Relaxed surfaces of MnFe6Al5 (Cmmm)

Miller indices refer to the conventional cell with roughly a = 4.0 Å, b = 12.1 Å, c = 5.7 Å. A slab's termination, or an adsorbate's site, needn't be the most stable one. Unless it was free, the lattice is the bulk crystal's, which may come from another functional.

A (010) slab (10 Al, 12 Fe and 2 Mn atoms), relaxed in RPBE:
24
Lattice="4.1394 0 0 0 5.662 0 0 0 24.5711" pbc="T T F"
Al 2.07 2.831 6.802
Al 2.07 0 6.885
Fe 0 1.428 7.224
Fe 0 4.233 7.224
Fe 2.07 1.38 9.061
Fe 2.07 4.282 9.061
Mn 0 0 9.261
Al 0 2.831 9.285
Al 2.07 0 11.232
Al 2.07 2.831 11.24
Fe 0 1.394 11.253
Fe 0 4.268 11.253
Al 0 0 13.339
Fe 2.07 1.394 13.318
Al 0 2.831 13.332
Fe 2.07 4.268 13.318
Mn 2.07 0 15.31
Al 2.07 2.831 15.286
Fe 0 1.38 15.51
Fe 0 4.282 15.51
Fe 2.07 1.429 17.348
Fe 2.07 4.233 17.348
Al 0 0 17.685
Al 0 2.831 17.769

A (010) slab with H added as an adsorbate (20 Al, 24 Fe, 1 H and 4 Mn atoms, net moment 6.9 μB), relaxed in RPBE with the first 24 atoms held:
49
Lattice="4.1394 5.662 0 -4.1394 5.662 0 0 0 24.5711" pbc="T T F"
Al -2.07 2.831 5.552
Al 2.07 2.831 5.552
Al -2.07 5.662 5.635
Al 2.07 5.662 5.635
Fe 0 1.428 5.974
Fe 0 4.233 5.974
Fe 0 7.09 5.974
Fe 0 9.895 5.974
Fe -2.07 4.282 7.811
Fe 2.07 4.282 7.811
Fe -2.07 7.042 7.811
Fe 2.07 7.042 7.811
Mn 0 0 8.011
Al 0 2.831 8.035
Mn 0 5.662 8.011
Al 0 8.493 8.035
Fe 0 1.394 10.003
Al -2.07 2.831 9.99
Al 2.07 2.831 9.99
Fe 0 4.268 10.003
Al -2.07 5.662 9.982
Al 2.07 5.662 9.982
Fe 0 7.056 10.003
Fe 0 9.93 10.003
Al 0 0 12.094
Al -0.001 2.831 12.086
Fe -2.07 4.266 12.097
Fe 2.07 4.261 12.085
Al 0 5.662 12.094
Fe -2.07 7.063 12.085
Fe 2.07 7.058 12.097
Al 0.001 8.493 12.086
Fe -0.002 1.408 14.107
Al -2.07 2.831 14.13
Al 2.07 2.831 14.113
Fe -0.002 4.254 14.107
Fe 0.002 7.07 14.107
Fe 0.002 9.916 14.107
Mn -2.07 5.673 14.169
Mn 2.07 5.65 14.169
Al 0 0 16.122
Al 0 5.662 16.122
Al -0.035 2.831 16.166
Fe -2.07 4.246 16.247
Fe 2.07 7.078 16.247
Al 0.035 8.493 16.166
Fe 2.07 4.213 16.266
Fe -2.07 7.111 16.266
H 2.07 2.831 17.284

A (010) slab (20 Al, 24 Fe and 4 Mn atoms, net moment 7 μB), relaxed in RPBE with the first 24 atoms held:
48
Lattice="4.1394 5.662 0 -4.1394 5.662 0 0 0 24.5711" pbc="T T F"
Al -2.07 2.831 5.552
Al 2.07 2.831 5.552
Al -2.07 5.662 5.635
Al 2.07 5.662 5.635
Fe 0 1.428 5.974
Fe 0 4.233 5.974
Fe 0 7.09 5.974
Fe 0 9.895 5.974
Fe -2.07 4.282 7.811
Fe 2.07 4.282 7.811
Fe -2.07 7.042 7.811
Fe 2.07 7.042 7.811
Mn 0 0 8.011
Al 0 2.831 8.035
Mn 0 5.662 8.011
Al 0 8.493 8.035
Fe 0 1.394 10.003
Al -2.07 2.831 9.99
Al 2.07 2.831 9.99
Fe 0 4.268 10.003
Al -2.07 5.662 9.982
Al 2.07 5.662 9.982
Fe 0 7.056 10.003
Fe 0 9.93 10.003
Al 0 0 12.093
Al 0.002 2.831 12.087
Fe -2.07 4.264 12.093
Fe 2.07 4.267 12.091
Al 0 5.662 12.093
Fe -2.07 7.057 12.091
Fe 2.07 7.06 12.093
Al -0.002 8.493 12.087
Fe -0.002 1.407 14.11
Al -2.07 2.831 14.131
Al 2.07 2.831 14.128
Fe -0.002 4.255 14.11
Fe 0.002 7.069 14.11
Fe 0.002 9.917 14.11
Mn -2.07 5.664 14.166
Mn 2.07 5.66 14.166
Al 0 0 16.139
Al 0 5.662 16.139
Al 0 2.831 16.212
Fe -2.07 4.229 16.241
Fe 2.07 4.228 16.24
Fe -2.07 7.096 16.24
Fe 2.07 7.095 16.241
Al 0 8.493 16.212

A (010) slab with S added as an adsorbate (20 Al, 24 Fe, 4 Mn and 1 S atoms, net moment 2.5 μB), relaxed in RPBE with the first 24 atoms held:
49
Lattice="4.1394 5.662 0 -4.1394 5.662 0 0 0 24.5711" pbc="T T F"
Al -2.07 2.831 5.552
Al 2.07 2.831 5.552
Al -2.07 5.662 5.635
Al 2.07 5.662 5.635
Fe 0 1.428 5.974
Fe 0 4.233 5.974
Fe 0 7.09 5.974
Fe 0 9.895 5.974
Fe -2.07 4.282 7.811
Fe 2.07 4.282 7.811
Fe -2.07 7.042 7.811
Fe 2.07 7.042 7.811
Mn 0 0 8.011
Al 0 2.831 8.035
Mn 0 5.662 8.011
Al 0 8.493 8.035
Fe 0 1.394 10.003
Al -2.07 2.831 9.99
Al 2.07 2.831 9.99
Fe 0 4.268 10.003
Al -2.07 5.662 9.982
Al 2.07 5.662 9.982
Fe 0 7.056 10.003
Fe 0 9.93 10.003
Al 0 0 12.101
Al -0.043 2.831 12.066
Fe 2.07 4.21 12.108
Fe -2.07 4.29 12.07
Al 0 5.662 12.101
Fe 2.07 7.034 12.07
Fe -2.07 7.114 12.108
Al 0.043 8.493 12.066
Al -2.07 2.831 14.054
Mn -2.07 5.666 14.121
Mn 2.07 5.658 14.121
Fe -0.008 1.442 14.183
Al 2.07 2.831 14.203
Fe -0.008 4.22 14.183
Fe 0.008 7.104 14.183
Fe 0.008 9.882 14.183
Al 0 0 16.223
Fe -2.07 4.206 16.157
Fe 2.07 4.392 16.243
Al 0 5.662 16.223
Fe -2.07 6.932 16.243
Fe 2.07 7.118 16.157
Al 0.009 2.831 16.417
Al -0.009 8.493 16.417
S 2.07 2.832 17.887

A (010) slab with S added as an adsorbate (20 Al, 24 Fe, 4 Mn and 1 S atoms, net moment 0.3 μB), relaxed in RPBE with the first 24 atoms held:
49
Lattice="4.1394 5.662 0 -4.1394 5.662 0 0 0 24.5711" pbc="T T F"
Al -2.07 2.831 5.552
Al 2.07 2.831 5.552
Al -2.07 5.662 5.635
Al 2.07 5.662 5.635
Fe 0 1.428 5.974
Fe 0 4.233 5.974
Fe 0 7.09 5.974
Fe 0 9.895 5.974
Fe -2.07 4.282 7.811
Fe 2.07 4.282 7.811
Fe -2.07 7.042 7.811
Fe 2.07 7.042 7.811
Mn 0 0 8.011
Al 0 2.831 8.035
Mn 0 5.662 8.011
Al 0 8.493 8.035
Fe 0 1.394 10.003
Al -2.07 2.831 9.99
Al 2.07 2.831 9.99
Fe 0 4.268 10.003
Al -2.07 5.662 9.982
Al 2.07 5.662 9.982
Fe 0 7.056 10.003
Fe 0 9.93 10.003
Al -0.009 2.829 12.082
Fe -2.079 4.269 12.073
Fe 2.059 4.261 12.061
Al -0.006 5.662 12.085
Al 4.131 5.662 12.1
Fe -2.079 7.055 12.073
Fe 2.059 7.062 12.061
Al -0.009 8.495 12.082
Al 2.059 2.846 14.045
Mn 2.06 5.662 14.023
Al 2.059 8.478 14.045
Mn -2.043 5.662 14.067
Fe 0.005 1.395 14.286
Fe -0.008 4.273 14.257
Fe -0.008 7.051 14.257
Fe 0.005 9.929 14.286
Fe -1.626 4.135 16.106
Fe 2.525 4.298 16.1
Fe 2.525 7.026 16.1
Fe -1.626 7.189 16.106
Al -3.65 5.662 16.422
Al 0.439 5.662 16.417
Al 0.457 2.846 16.462
Al 0.457 8.478 16.462
S -1.601 5.662 17.829

A (010) slab (20 Al, 24 Fe and 4 Mn atoms, net moment 0.1 μB), relaxed in RPBE with the first 24 atoms held:
48
Lattice="4.1394 5.662 0 -4.1394 5.662 0 0 0 24.5711" pbc="T T F"
Al -2.07 2.831 5.552
Al 2.07 2.831 5.552
Al -2.07 5.662 5.635
Al 2.07 5.662 5.635
Fe 0 1.428 5.974
Fe 0 4.233 5.974
Fe 0 7.09 5.974
Fe 0 9.895 5.974
Fe -2.07 4.282 7.811
Fe 2.07 4.282 7.811
Fe -2.07 7.042 7.811
Fe 2.07 7.042 7.811
Mn 0 0 8.011
Al 0 2.831 8.035
Mn 0 5.662 8.011
Al 0 8.493 8.035
Fe 0 1.394 10.003
Al -2.07 2.831 9.99
Al 2.07 2.831 9.99
Fe 0 4.268 10.003
Al -2.07 5.662 9.982
Al 2.07 5.662 9.982
Fe 0 7.056 10.003
Fe 0 9.93 10.003
Al 0 0 12.092
Al 0.002 2.831 12.08
Fe -2.07 4.269 12.069
Fe 2.07 4.27 12.069
Al 0 5.662 12.092
Fe -2.07 7.054 12.069
Fe 2.07 7.055 12.069
Al -0.002 8.493 12.08
Al -2.07 2.831 14.032
Al 2.07 2.831 14.032
Mn -2.07 5.661 14.056
Mn 2.07 5.663 14.056
Fe -0.001 1.382 14.266
Fe -0.001 4.28 14.266
Fe 0.001 7.044 14.266
Fe 0.001 9.942 14.266
Fe -2.07 4.236 16.096
Fe 2.07 4.235 16.098
Fe -2.07 7.089 16.098
Fe 2.07 7.088 16.096
Al 0 0 16.443
Al 0 5.662 16.443
Al 0 2.831 16.524
Al 0 8.493 16.524
